Relaxed structures: P63/mmc WSe2(0001) on R-3m Sr3V2O8(0001)

3 cells of WSe2(0001) on 1 of Sr3V2O8(0001), with [01-10] along [1-210]; the film is strained by −2.4% and −2.4% in the plane and +1.5% along its normal. The learned potential PET-MAD placed the film on the substrate, for up to three pairs of terminations. DFT then relaxed up to 6 Å on each side of the interface, with the rest of the substrate held and the rest of the film rigid, and the same atoms of each slab alone.

The strained slab of P63/mmc WSe2(0001) alone (24 Se and 12 W atoms), relaxed in r2SCAN+rVV10:
36
Lattice="5.5787 0 0 -2.7894 4.8313 0 0 0 38.4" pbc="T T F"
Se 3.685 0.07 7.49
Se 0.896 1.681 7.49
Se -1.894 3.291 7.49
W -0.034 0.07 9.183
W 2.756 1.681 9.183
W -0.034 3.291 9.183
Se 3.685 0.07 10.879
Se 0.896 1.681 10.878
Se -1.893 3.291 10.879
Se -0.038 0.07 14.184
Se 2.751 1.68 14.184
Se -0.038 3.291 14.184
W 3.68 0.07 15.878
W 0.891 1.681 15.878
W -1.899 3.291 15.878
Se -0.038 0.071 17.573
Se 2.751 1.681 17.573
Se -0.038 3.292 17.573
Se 3.68 0.068 20.825
Se 0.89 1.679 20.825
Se -1.899 3.289 20.825
W -0.039 0.068 22.519
W 2.75 1.678 22.519
W -0.039 3.289 22.519
Se 3.681 0.068 24.213
Se 0.891 1.678 24.213
Se -1.898 3.289 24.213
Se 5.544 0.056 27.538
Se 2.755 1.666 27.538
Se -0.035 3.277 27.538
W 3.683 0.058 29.229
W 0.894 1.668 29.229
W 3.683 3.279 29.229
Se -0.032 0.058 30.923
Se 2.757 1.668 30.923
Se -0.032 3.279 30.923
